Relaxed structures: P-4m2 AlInAs2(001) [zincblende (100)] on P3121 Te(10-10)

6 cells of AlInAs2(001) on 4 of Te(10-10), with [1-10] along [0001]; the film is strained by +1.7% and +1.6% in the plane and −1.8% along its normal. The learned potential PET-MAD placed the film on the substrate, for up to three pairs of terminations. DFT then relaxed up to 6 Å on each side of the interface, with the rest of the substrate held and the rest of the film rigid, and the same atoms of each slab alone.

The interface (24 Al, 48 As, 24 In and 72 Te atoms), relaxed in r2SCAN+rVV10:
168
Lattice="0 5.9503 0 -17.8663 0 0 0 0 60.48" pbc="T T F"
Te -15.118 5.838 7.89
Te -10.651 5.838 7.89
Te -6.184 5.838 7.89
Te -1.718 5.838 7.89
Te -16.798 1.902 8.802
Te -12.331 1.902 8.802
Te -7.864 1.902 8.802
Te -3.398 1.902 8.802
Te -15.049 3.876 9.914
Te -10.583 3.876 9.914
Te -6.116 3.876 9.914
Te -1.65 3.876 9.914
Te -17.294 5.936 11.81
Te -12.827 5.936 11.81
Te -8.361 5.936 11.81
Te -3.894 5.936 11.81
Te -14.585 1.983 12.824
Te -10.118 1.983 12.824
Te -5.651 1.983 12.824
Te -1.185 1.983 12.824
Te -17.274 3.967 13.85
Te -12.807 3.967 13.85
Te -8.341 3.967 13.85
Te -3.874 3.967 13.85
Te -15.041 0 15.666
Te -10.574 0 15.666
Te -6.107 0 15.666
Te -1.641 0 15.666
Te -16.818 1.983 16.692
Te -12.351 1.983 16.692
Te -7.885 1.983 16.692
Te -3.418 1.983 16.692
Te -15.041 3.967 17.718
Te -10.574 3.967 17.718
Te -6.107 3.967 17.718
Te -1.641 3.967 17.718
Te -17.274 0 19.534
Te -12.807 0 19.534
Te -8.341 0 19.534
Te -3.874 0 19.534
Te -14.585 1.983 20.56
Te -10.118 1.983 20.56
Te -5.651 1.983 20.56
Te -1.185 1.983 20.56
Te -17.274 3.967 21.586
Te -12.807 3.967 21.586
Te -8.341 3.967 21.586
Te -3.874 3.967 21.586
Te -15.041 0 23.402
Te -10.574 0 23.402
Te -6.107 0 23.402
Te -1.641 0 23.402
Te -16.818 1.983 24.428
Te -12.351 1.983 24.428
Te -7.885 1.983 24.428
Te -3.418 1.983 24.428
Te -6.053 3.928 25.414
Te -10.579 3.984 25.382
Te -15.146 4.019 25.458
Te -1.704 4.021 25.535
Te -3.95 5.818 27.267
Te -17.451 0.214 27.394
Te -8.17 5.361 27.57
Te -10.245 1.108 28.338
Te -13.936 5.855 28.264
Te -6.132 1.348 28.396
Te -12.19 3.709 28.538
Te -16.185 4.167 29.042
Te -0.707 1.9 29.332
Te -3.92 3.829 29.277
In -10.909 5.389 30.576
Te -13.894 2.527 30.82
Te -8.634 3.163 30.763
In -5.212 5.836 30.834
In -17.432 5.921 31.122
As -3.73 1.602 32.094
As -1.178 4.215 32.178
As -9.912 1.398 32.341
As -12.799 4.451 32.336
As -6.919 4.44 32.36
As -15.796 1.49 32.501
Al -2.451 5.892 33.519
Al -5.301 2.822 33.557
Al -17.451 3.025 33.638
Al -8.342 0.013 33.698
Al -11.375 2.926 33.678
Al -14.368 5.89 33.715
As -0.964 1.405 34.937
As -9.86 4.431 34.939
As -3.934 4.416 34.916
As -12.832 1.418 34.967
As -6.85 1.473 34.963
As -15.839 4.381 34.972
In -14.336 2.919 36.522
In -8.38 2.919 36.522
In -2.425 2.919 36.522
In -17.313 5.895 36.522
In -11.358 5.895 36.522
In -5.403 5.895 36.522
As -15.825 1.432 38.093
As -9.869 1.432 38.093
As -3.914 1.432 38.093
As -12.847 4.407 38.093
As -6.891 4.407 38.093
As -0.936 4.407 38.093
Al -17.313 2.919 39.416
Al -11.358 2.919 39.416
Al -5.403 2.919 39.416
Al -14.336 5.895 39.416
Al -8.38 5.895 39.416
Al -2.425 5.895 39.416
As -12.847 1.432 40.74
As -6.891 1.432 40.74
As -0.936 1.432 40.74
As -15.825 4.407 40.74
As -9.869 4.407 40.74
As -3.914 4.407 40.74
In -14.336 2.919 42.311
In -8.38 2.919 42.311
In -2.425 2.919 42.311
In -17.313 5.895 42.311
In -11.358 5.895 42.311
In -5.403 5.895 42.311
As -15.825 1.432 43.882
As -9.869 1.432 43.882
As -3.914 1.432 43.882
As -12.847 4.407 43.882
As -6.891 4.407 43.882
As -0.936 4.407 43.882
Al -17.313 2.919 45.206
Al -11.358 2.919 45.206
Al -5.403 2.919 45.206
Al -14.336 5.895 45.206
Al -8.38 5.895 45.206
Al -2.425 5.895 45.206
As -12.847 1.432 46.529
As -6.891 1.432 46.529
As -0.936 1.432 46.529
As -15.825 4.407 46.529
As -9.869 4.407 46.529
As -3.914 4.407 46.529
In -14.336 2.919 48.1
In -8.38 2.919 48.1
In -2.425 2.919 48.1
In -17.313 5.895 48.1
In -11.358 5.895 48.1
In -5.403 5.895 48.1
As -15.815 1.444 49.67
As -9.86 1.444 49.67
As -3.904 1.444 49.67
As -12.857 4.396 49.672
As -6.902 4.396 49.672
As -0.947 4.396 49.672
Al -17.311 2.924 51.016
Al -11.355 2.924 51.016
Al -5.4 2.924 51.016
Al -14.334 5.901 51.017
Al -8.378 5.901 51.017
Al -2.423 5.901 51.017
As -12.589 1.183 52.415
As -6.634 1.183 52.415
As -0.678 1.183 52.415
As -16.088 4.676 52.42
As -10.132 4.676 52.42
As -4.177 4.676 52.42
In -14.337 2.931 52.601
In -8.381 2.931 52.601
In -2.426 2.931 52.601

The strained slab of P-4m2 AlInAs2(001) [zincblende (100)] alone (24 Al, 48 As and 24 In atoms), relaxed in r2SCAN+rVV10:
96
Lattice="0 5.9503 0 -17.8663 0 0 0 0 33.6" pbc="T T F"
In -17.3 5.886 6.432
In -11.345 5.887 6.43
In -5.39 5.888 6.431
As -15.557 1.677 6.691
As -9.602 1.679 6.689
As -3.647 1.679 6.691
As -13.087 4.144 6.689
As -7.132 4.145 6.69
As -1.176 4.144 6.69
Al -17.3 2.911 8.1
Al -11.344 2.911 8.1
Al -5.389 2.912 8.1
Al -14.322 5.886 8.099
Al -8.367 5.888 8.098
Al -2.412 5.886 8.098
As -12.828 1.418 9.443
As -6.872 1.418 9.443
As -0.917 1.417 9.443
As -15.818 4.405 9.444
As -9.863 4.406 9.443
As -3.907 4.406 9.443
In -14.324 2.91 11.011
In -8.368 2.91 11.011
In -2.413 2.91 11.011
In -17.301 5.885 11.011
In -11.346 5.885 11.011
In -5.39 5.885 11.011
As -15.812 1.423 12.583
As -9.857 1.423 12.583
As -3.902 1.423 12.583
As -12.835 4.398 12.583
As -6.879 4.398 12.583
As -0.924 4.398 12.583
Al -17.301 2.91 13.906
Al -11.346 2.91 13.906
Al -5.39 2.91 13.906
Al -14.324 5.885 13.906
Al -8.368 5.885 13.906
Al -2.413 5.885 13.906
As -12.835 1.423 15.229
As -6.879 1.423 15.229
As -0.924 1.423 15.229
As -15.812 4.398 15.229
As -9.857 4.398 15.229
As -3.902 4.398 15.229
In -14.324 2.91 16.8
In -8.368 2.91 16.8
In -2.413 2.91 16.8
In -17.301 5.885 16.8
In -11.346 5.885 16.8
In -5.39 5.885 16.8
As -15.812 1.423 18.372
As -9.857 1.423 18.372
As -3.902 1.423 18.372
As -12.835 4.398 18.372
As -6.879 4.398 18.372
As -0.924 4.398 18.372
Al -17.301 2.91 19.695
Al -11.346 2.91 19.695
Al -5.39 2.91 19.695
Al -14.324 5.885 19.695
Al -8.368 5.885 19.695
Al -2.413 5.885 19.695
As -12.835 1.423 21.018
As -6.879 1.423 21.018
As -0.924 1.423 21.018
As -15.812 4.398 21.018
As -9.857 4.398 21.018
As -3.902 4.398 21.018
In -14.324 2.91 22.59
In -8.368 2.91 22.59
In -2.413 2.91 22.59
In -17.301 5.885 22.59
In -11.346 5.885 22.59
In -5.39 5.885 22.59
As -15.803 1.434 24.159
As -9.848 1.434 24.159
As -3.892 1.434 24.159
As -12.845 4.386 24.161
As -6.89 4.386 24.161
As -0.935 4.386 24.161
Al -17.299 2.915 25.505
Al -11.343 2.915 25.505
Al -5.388 2.915 25.505
Al -14.321 5.891 25.506
Al -8.366 5.891 25.506
Al -2.411 5.891 25.506
As -12.577 1.174 26.904
As -6.622 1.174 26.904
As -0.666 1.174 26.904
As -16.076 4.667 26.909
As -10.12 4.667 26.909
As -4.165 4.667 26.909
In -14.325 2.922 27.091
In -8.369 2.922 27.091
In -2.414 2.922 27.091
